Relaxed structures: amorphous Ta58Bi27Zr15 oxide

A learned potential made each cell by melting and quenching, and DFT then relaxed it at 0 K.

A cell of the glass, with its volume free (Bi8O67Ta18Zr5), relaxed in r2SCAN+rVV10:
98
Lattice="11.3988 0 0 0 11.3988 0 0 0 11.3988" pbc="T T T"
O 3.262 9.501 0.156
O 1.516 3.583 0.654
Ta 3.114 7.606 0.724
O 9.797 8.42 0.792
O 4.5 4.771 1.012
Ta 5.13 0.991 1.051
O 7.416 3.531 1.242
O 8.522 5.957 1.21
O 7.014 0.606 1.303
O 2.204 5.992 1.508
O 4.759 7.66 1.609
O 3.636 2.234 1.668
O 0.985 0.856 1.764
Ta 0.341 5.251 1.8
Zr 2.433 10.716 1.815
Ta 3.036 3.975 1.884
O 9.485 1.172 2.09
O 10.184 4.049 2.148
O 2.011 8.687 2.117
O 4.364 11.053 2.095
Ta 9.103 7.624 2.4
O 11.058 6.787 2.518
O 7.223 8.005 2.514
Ta 8.219 4.732 2.672
Ta 7.755 1.414 2.9
O 5.79 1.982 2.89
Bi 11.234 2.082 3.103
O 1.302 4.1 3.064
O 6.383 5.351 3.119
Ta 5.696 7.097 3.25
O 9.51 9.14 3.423
O 3.815 4.087 3.655
O 8.897 6.137 3.748
O 8.223 3.069 3.798
O 3.768 7.04 3.815
O 2.365 10.487 3.944
O 7.756 0.112 4.179
Zr 2.25 8.36 4.178
Ta 4.823 2.618 4.454
O 3.374 1.586 4.803
O 10.564 0.478 4.943
O 0.285 8.735 4.862
O 6.012 7.601 5.02
Zr 9.969 9.931 5.147
O 1.565 6.772 5.411
O 6.119 1.68 5.575
O 5.276 4.031 5.733
Bi 3.377 5.439 5.693
O 3.348 8.905 5.868
O 5.369 10.602 5.967
Bi 3.03 11.173 5.987
Ta 7.11 0.019 6.172
O 8.23 9.907 6.158
O 8.551 1.446 6.479
O 11.034 3.111 6.645
Bi 7.217 3.5 6.586
O 9.723 7.409 6.637
Ta 0.266 7.679 6.557
Ta 10.495 1.368 6.715
O 2.209 3.913 6.737
Bi 5.247 8.494 6.816
O 11.008 9.608 7.012
O 0.79 0.492 7.064
O 11.391 5.787 7.223
O 7.769 5.409 7.649
O 3.942 6.622 7.565
Ta 9.486 5.984 7.935
Ta 0.903 4.096 8.019
O 1.386 7.991 8.044
O 6.946 0.049 8.087
O 10.089 0.578 8.442
O 6.208 2.869 8.37
O 4.404 0.508 8.659
Ta 0.144 10.69 8.653
O 10.263 4.328 8.806
O 1.893 5.437 9.009
Ta 2.825 7.107 9.046
O 3.947 8.923 9.002
O 2.014 10.659 8.986
O 1.23 2.686 9.234
Ta 6.176 1.256 9.336
O 9.439 6.824 9.566
O 10.714 9.259 9.586
Ta 3.685 10.606 9.878
O 7.864 1.598 10.195
O 0.159 0.144 10.494
O 3.921 6.757 10.589
O 1.548 7.668 10.718
Zr 10.887 7.69 10.742
O 5.434 11.26 10.828
O 5.297 2.38 10.934
Bi 9.5 4.154 10.861
Zr 1.24 1.806 11.052
Bi 9.396 0.474 11.213
O 10.534 2.335 11.244
Bi 6.077 4.337 11.163
O 2.907 0.538 11.289
O 11.101 5.548 11.367

A cell of the glass, with its volume free (Bi9O69Ta19Zr4), relaxed in r2SCAN+rVV10:
101
Lattice="11.3273 0 0 0 11.3273 0 0 0 11.3273" pbc="T T T"
O 5.597 0.978 0.137
Ta 3.958 1.898 0.073
O 2.497 8.227 0.221
O 2.606 3.458 0.283
Ta 9.284 7.935 0.293
O 9.574 5.886 0.353
O 5.277 7.008 0.385
O 10.016 9.669 0.495
O 8.451 2.059 0.596
Bi 7.467 0.192 0.687
O 0.728 5.402 0.835
Ta 8.272 3.91 1.027
O 4.629 9.345 0.967
O 1.22 10.193 1.16
O 7.622 8.283 1.254
O 10.177 3.75 1.797
Ta 2.002 4.362 1.902
Ta 5.855 8.057 1.891
O 4.246 2.349 1.978
O 6.646 3.541 1.963
Ta 2.733 9.173 1.98
O 10.34 7.627 2.093
Ta 10.389 5.686 2.327
O 3.577 5.187 2.42
O 8.417 5.336 2.447
O 10.984 0.562 2.525
Zr 10.919 9.927 2.515
O 1.487 2.837 2.812
O 3.488 10.705 2.814
O 3.967 7.838 2.899
O 8.842 10.166 2.974
O 6.12 6.656 3.11
O 1.366 8.651 3.113
O 0.827 5.401 3.244
Ta 5.513 2.739 3.317
O 6.077 9.69 3.271
Bi 10.952 2.259 3.714
O 7.033 1.728 3.925
Ta 4.342 6.124 3.985
O 5.087 4.254 4.309
O 10.015 5.932 4.254
Ta 4.674 10.856 4.299
O 4.494 1.355 4.441
Ta 7.786 9.811 4.428
O 11.057 9.88 4.622
Bi 7.892 5.78 4.696
Bi 0.644 7.071 4.827
O 2.782 6.407 4.857
O 7.983 8.063 4.874
O 0.688 1.448 5.397
O 3.559 10.059 5.518
O 6.348 10.85 5.451
O 5.414 6.501 5.627
O 8.862 10.887 5.731
O 8.628 3.192 5.753
Zr 7.597 1.505 5.93
Ta 10.743 9.989 6.419
O 10.323 8.16 6.555
O 0.781 6 6.687
O 5.933 2.14 6.821
O 8.628 5.831 6.789
O 2.633 3.114 7.076
O 1.258 9.619 7.066
Ta 0.965 1.808 7.235
O 0.076 3.559 7.247
O 2.557 0.608 7.302
O 3.497 5.72 7.389
O 4.573 8.658 7.39
Ta 3.108 10.036 7.447
O 10.938 0.371 7.544
Ta 5.224 6.727 7.496
Ta 1.858 4.878 7.598
Bi 9.232 3.973 7.73
O 6.946 7.752 7.712
Zr 4.249 1.901 7.765
O 8.51 1.484 7.875
Zr 8.985 7.454 7.972
Bi 6.436 9.938 8.122
O 4.649 11.223 8.063
O 9.44 9.744 8.174
O 6.08 5.233 8.341
O 10.071 5.936 8.846
Ta 9.354 0.172 8.922
O 1.165 1.99 9.146
O 2.942 9.37 9.29
O 1.504 5.29 9.401
O 4.435 6.909 9.403
O 4.414 2.665 9.614
O 8.511 7.906 9.937
O 7.799 11.137 9.944
O 5.686 9.413 9.984
O 10.54 0.475 10.292
O 10.599 3.734 10.333
Bi 5.406 4.996 10.349
Ta 11.159 5.525 10.357
Ta 4.229 8.413 10.531
Bi 0.821 9.491 10.501
O 11.148 7.577 10.649
O 7.449 4.564 10.789
O 2.676 0.677 11.138
Bi 0.502 2.026 11.125

A cell of the glass, with its volume free (Bi8O67Ta18Zr5), relaxed in r2SCAN+rVV10:
98
Lattice="11.3357 0 0 0 11.3357 0 0 0 11.3357" pbc="T T T"
O 10.751 7.892 0.175
Ta 2.617 5.386 0.313
Bi 1.292 8.811 0.486
O 2.766 3.366 0.59
O 7.954 8.678 0.601
O 6.63 0.947 0.677
O 4.264 5.827 0.988
Ta 7.7 10.716 1.012
O 0.162 10.84 1.107
Bi 10.375 5.336 1.206
Bi 4.59 1.996 1.436
O 9.475 3.378 1.518
O 8.478 6.232 1.487
O 1.622 6.084 1.669
O 8.972 0.425 1.96
O 4.075 0.08 2.343
Ta 7.707 7.716 2.345
O 6.035 7.119 2.62
O 7.199 9.756 2.592
Zr 10.888 11.162 3.031
Ta 8.898 2.566 3.09
Bi 3.968 6.535 3.111
O 6.976 2.624 3.15
O 3.042 2.244 3.293
O 10.472 9.261 3.38
O 4.592 4.544 3.567
O 1.444 11.13 3.648
O 8.716 7.502 3.933
Ta 3.266 0.092 4.016
O 10.143 1.425 3.984
O 9.044 4.076 4.108
O 2.267 5.109 4.488
O 3.755 9.674 4.547
Bi 6.799 4.226 4.616
Ta 3.368 3.437 4.681
O 5.177 0.403 4.917
O 5.17 6.856 5.013
Ta 10.225 8.259 4.995
Bi 5.89 9.641 5.104
O 0.247 6.991 5.346
O 5.073 2.926 5.392
O 2.844 1.409 5.58
O 7.575 2.483 5.895
O 10.946 9.782 5.947
Ta 1.341 5.544 6.179
Ta 6.094 1.415 6.318
O 8.852 8.343 6.314
O 0.036 1.556 6.511
O 2.422 3.689 6.46
O 11.289 4.471 6.558
O 7.017 11.172 6.597
O 3.103 6.634 6.818
Ta 5.108 6.673 6.834
O 5.321 8.733 7.019
Ta 1.731 1.872 7.106
O 7.019 6.436 7.12
O 5 4.783 7.223
Bi 9.317 1.471 7.404
O 1.84 0.014 7.815
O 9.829 6.1 7.825
O 1.699 8.639 7.817
Zr 0.21 9.957 7.824
Ta 8.467 7.326 7.883
O 5.654 2.132 8.054
O 1.27 5.963 8.195
O 9.408 3.256 8.534
O 0.862 2.981 8.577
O 3.129 1.99 8.712
Ta 2.669 7.352 8.686
O 4.91 11.078 8.694
O 10.577 0.196 8.802
Zr 10.959 4.691 8.77
O 4.639 7.142 8.826
O 10.137 8.756 8.754
Ta 5.206 3.866 8.921
O 7.519 8.786 8.891
Zr 5.533 9.137 9.078
O 6.756 4.662 9.347
O 7.713 1.19 9.387
Zr 2.906 11.149 9.596
O 3.527 4.496 9.72
O 3.474 9.155 9.729
O 8.565 6.885 9.903
Ta 5.982 0.836 9.991
Ta 2.13 2.93 10.101
O 0.995 10.046 10.092
O 5.513 2.674 10.523
Bi 8.337 3.277 10.481
O 1.029 4.497 10.52
O 9.876 4.857 10.546
O 2.138 7.004 10.52
Ta 9.252 8.469 10.454
O 1.418 1.183 10.582
Ta 10.897 0.325 10.72
O 6.338 10.315 10.673
O 10.146 1.924 10.917
O 4.043 0.687 11.011
O 9.234 10.506 10.953

A cell of the glass, with its volume free (Bi9O71Ta19Zr5), relaxed in r2SCAN+rVV10:
104
Lattice="11.7525 0 0 0 11.7525 0 0 0 11.7525" pbc="T T T"
O 8.142 3.34 0.123
O 1.587 1.494 0.324
O 6.35 0.298 0.822
Ta 0.751 3.112 0.759
O 10.653 10.24 0.861
Ta 2.621 0.021 1.017
O 9.745 4.999 1.148
O 7.388 6.685 1.233
O 6.115 9.258 1.195
O 3.762 9.991 1.228
O 10.787 2.613 1.309
Bi 8.358 8.74 1.3
Bi 2.8 5.72 1.678
Ta 8.978 3.481 2.024
O 4.659 4.682 1.982
O 3.663 1.073 2.115
O 1.745 3.609 2.223
O 4.405 7.248 2.155
Bi 10.272 0.189 2.289
O 8.442 1.596 2.332
O 1.402 11.15 2.324
O 7.388 4.33 2.501
O 8.399 10.835 2.53
Ta 6.854 0.294 2.654
Zr 6.129 5.95 2.789
Ta 4.744 9.042 2.829
O 9.205 8.242 3.186
O 5.673 10.733 3.274
Bi 4.161 2.753 3.435
O 6.072 1.797 3.479
O 9.885 3.693 3.724
O 10.928 6.181 3.734
O 1.989 6.413 3.657
Bi 1.077 9.546 3.713
O 6.122 7.934 3.77
O 3.264 9.332 3.874
O 10.99 10.902 4.005
O 5.712 4.875 4.565
O 7.928 6.194 4.658
Ta 9.562 7.224 4.656
Ta 0.69 6.114 4.895
O 0.502 4.252 5.217
O 10.939 1.725 5.275
O 11.366 7.937 5.358
O 3.7 2.199 5.537
Ta 10.452 3.523 5.482
O 9.035 11.709 5.546
O 6.792 9.99 5.599
O 0.942 10.466 5.714
Zr 6.607 7.947 5.775
Ta 10.995 11.594 5.841
O 8.554 3.668 6.042
Ta 6.937 4.67 5.995
O 8.742 8.402 6.005
O 3.196 4.992 6.106
O 10.381 5.6 6.289
O 4.699 7.787 6.307
O 1.592 7.057 6.403
Ta 8.288 10.366 6.647
Ta 3.785 3.422 6.882
O 6.954 6.188 7.008
O 5.687 3.676 7.095
O 10.316 10.205 7.061
Bi 0.423 8.789 7.244
Zr 3.401 6.777 7.291
O 11.736 0.699 7.478
O 10.899 3.434 7.617
O 6.984 8.917 7.85
O 7.815 11.448 8.084
O 2.581 2.726 8.178
Ta 10.771 5.324 8.177
O 10.616 7.337 8.213
O 3.604 5.132 8.615
O 0.79 5.363 8.711
O 2.538 8.057 8.654
Ta 11.097 1.772 8.864
O 9.291 1.97 9.012
O 5.246 7.005 9.059
Ta 6.377 8.506 9.488
Zr 2.034 3.984 9.653
O 9.626 5.508 9.694
O 6.401 1.705 9.945
Bi 8.101 0.472 10.006
Ta 9.895 7.845 9.968
O 11.064 0.257 10.134
O 0.386 2.798 10.082
O 9.57 9.679 10.079
Ta 4.754 5.461 10.189
O 7.84 7.517 10.152
O 0.031 8.541 10.269
O 4.591 9.184 10.378
O 6.775 10.196 10.45
O 3.892 3.81 10.697
Bi 2.565 8.406 10.697
O 6.441 4.925 10.813
Ta 11.394 10.339 10.935
O 3.987 0.072 11.291
O 3.758 6.524 11.311
O 1.493 10.541 11.303
O 1.333 4.642 11.531
Zr 8.421 5.508 11.561
Bi 6.027 2.728 11.685
O 9.851 7.248 11.717
Ta 5.285 10.524 11.7

A cell of the glass, with its volume free (Bi9O71Ta19Zr5), relaxed in r2SCAN+rVV10:
104
Lattice="11.457 0 0 0 11.457 0 0 0 11.457" pbc="T T T"
Zr 9.646 5.248 0.057
O 0.152 4.28 0.151
Ta 0.771 8.9 0.345
O 8.962 7.244 0.408
O 3.644 11.169 0.471
O 7.475 4.94 0.847
Ta 5.543 5.499 0.768
O 0.185 10.494 1.023
O 3.752 4.887 1.385
O 11.388 7.548 1.532
O 11.125 1.608 1.591
Bi 2.784 1.866 1.55
Ta 2.811 6.771 1.632
O 4.619 7.237 1.554
O 4.91 1.98 1.689
O 2.352 8.659 1.731
O 6.121 10.844 1.677
Ta 6.634 1.259 1.776
O 8.503 0.397 2.105
O 9.33 9.427 2.146
O 9.673 5.338 2.222
Ta 9.636 7.581 2.334
Bi 3.999 10.139 2.284
Zr 10.404 11.298 2.448
O 7.662 2.849 2.569
Ta 7.948 4.648 2.792
O 5.976 5.266 2.766
O 2.604 0.221 3.023
O 7.824 6.978 3.027
O 2.317 3.218 3.339
O 2.5 6.163 3.322
Bi 7.543 10.357 3.49
Zr 3.998 4.651 3.676
O 6.411 0.769 3.812
O 0.169 10.221 3.825
O 5.122 3.053 4.11
O 10.217 7.903 4.139
O 9.408 11.19 4.524
Ta 6.635 6.623 4.609
O 0.041 1.77 4.721
O 7.714 4.881 4.652
O 6.417 8.546 4.902
Zr 1.511 11.408 4.854
O 4.892 6.074 4.957
Ta 1.53 3.15 5.123
Ta 6.157 2.075 5.315
O 0.288 4.621 5.404
Ta 10.578 9.335 5.4
O 3.084 4.284 5.489
O 8.09 1.915 5.586
O 2.481 1.513 5.715
O 2.868 10.359 5.821
Ta 9.858 1.279 5.968
O 5.151 0.888 6.276
O 7.363 6.725 6.345
O 11.264 11.187 6.252
O 0.413 8.631 6.446
O 8.946 9.054 6.373
O 5.888 3.549 6.591
O 10.194 2.942 6.846
Ta 7.026 8.781 6.804
Bi 2.857 8.295 6.975
O 1.397 3.248 7.156
O 6.858 10.583 7.191
Ta 11.235 4.597 7.26
O 5.11 8.315 7.255
Zr 3.521 0.384 7.362
Bi 4.132 4.458 7.467
Bi 7.773 4.725 7.496
O 9.809 5.73 7.467
O 9.312 0.507 7.646
O 3.615 2.427 8.171
O 1.058 5.792 8.209
O 3.072 9.931 8.303
O 1.665 0.74 8.395
O 5.91 5.636 8.372
O 7.158 8.115 8.611
O 3.525 7.037 8.814
Bi 7.524 0.188 8.933
Ta 1.83 2.55 8.947
O 7.338 2.662 8.876
Bi 10.929 10.861 8.853
Ta 5.348 7.338 9.081
O 4.592 0.258 9.177
O 0.074 3.623 9.181
O 8.949 10.095 9.491
Bi 9.224 7.883 9.728
O 2.577 4.17 9.867
O 8.279 5.002 9.856
Ta 1.091 5.367 10.09
Ta 3.794 10.309 10.147
O 10.384 0.979 10.208
O 10.786 6.195 10.181
O 5.107 9.062 10.209
O 11.095 8.85 10.3
Ta 7.341 3.392 10.553
O 2.148 9.42 10.627
O 1.41 1.937 10.799
O 5.856 6.685 10.84
O 5.567 4.017 10.963
Ta 11.033 2.326 11.331
O 7.108 1.661 11.426
O 9.241 3.185 11.38
O 1.863 6.624 11.361

A cell of the glass, with its volume free (Bi9O71Ta19Zr5), relaxed in r2SCAN+rVV10:
104
Lattice="11.4728 0 0 0 11.4728 0 0 0 11.4728" pbc="T T T"
O 0.26 1.063 0.109
O 1.974 2.916 0.249
O 9.995 6.672 0.406
O 11.141 9.246 0.535
O 5.513 5.723 0.56
O 5.232 2.401 0.737
Ta 6.225 4.019 0.681
O 8.134 4.113 0.706
O 7.046 0.41 0.799
Ta 10.58 11.173 1.017
O 3.152 0.633 1.115
O 2.096 6.661 1.101
Ta 5.028 0.537 1.187
Bi 5.953 8.032 1.263
Ta 1.569 1.709 1.621
Ta 10.244 8.046 1.679
O 5.136 10.052 1.891
O 9.784 0.938 2.102
O 8.395 7.938 2.305
O 0.801 11.465 2.302
O 0.321 2.984 2.415
O 2.156 8.99 2.448
Bi 7.81 1.517 2.602
O 9.912 9.864 2.6
O 6.364 3.912 2.681
O 11.388 7.033 2.724
Ta 2.259 7.137 2.849
O 5.517 0.937 3.041
O 4.119 6.988 3.115
O 2.481 2.384 3.326
O 7.6 10.931 3.514
O 1.541 5.442 3.724
Ta 8.395 9.246 3.822
O 6.52 8.625 4.015
Bi 1.614 10.284 4.033
Zr 5.336 10.455 3.997
O 3.461 11.363 3.971
Ta 0.987 3.563 4.099
O 10.747 4.653 4.403
O 6.218 6.03 4.483
O 7.951 2.465 4.584
Ta 6.779 4.22 4.603
O 9.944 8.119 4.592
Ta 11.334 6.53 4.693
O 1.309 7.795 4.683
O 4.033 9.008 4.758
Bi 3.831 1.847 4.969
Ta 4.918 7.333 4.972
O 11.43 2.359 5.118
O 8.347 4.786 5.384
Zr 9.573 3.135 5.587
O 2.413 3.612 5.66
O 3.68 6.169 5.773
O 8.313 9.629 5.799
O 5.623 3.558 5.911
O 5.885 10.723 6.003
O 11.155 10.254 6.102
O 0.939 5.753 6.257
O 10.116 6.487 6.29
O 2.601 0.702 6.375
O 5.651 7.998 6.722
Zr 9.97 8.591 6.708
O 9.626 1.286 6.85
Ta 2.698 5.063 7.03
Ta 6.789 9.456 7.06
O 7.643 2.91 7.425
O 10.14 3.91 7.426
Ta 10.935 11.425 7.573
Ta 11.047 5.52 7.749
O 8.266 8.104 7.807
Bi 2.01 8.612 7.824
O 0.009 7.761 7.915
O 4.773 1.41 8.003
O 4.162 4.338 7.962
Zr 5.745 3.091 8.119
Ta 3.037 0.548 8.179
O 2.81 6.641 8.189
O 9.858 10.179 8.334
O 1.168 11.087 8.309
O 1.142 4.54 8.442
Ta 8.943 2.162 8.581
O 6.787 10.165 8.778
O 3.568 10.315 8.889
O 10.801 1.564 9.033
O 2.285 1.91 9.177
O 10.125 6.044 9.297
O 7.775 1.025 9.486
O 8.895 3.587 9.753
Bi 4.886 6.057 9.854
Bi 8.937 8.048 9.884
O 1.881 8.399 9.944
O 5.992 3.889 10.082
Zr 0.72 2.689 10.196
O 7.868 6.262 10.394
O 3.192 5.174 10.553
Bi 1.434 6.263 10.595
Ta 7.228 10.941 10.603
Ta 9.301 5.028 10.932
O 5.256 11.139 10.869
O 11.108 4.268 10.972
Bi 3.207 9.711 11
O 4.557 8.081 11.066
O 7.299 9.082 11.191
O 9.191 10.966 11.205
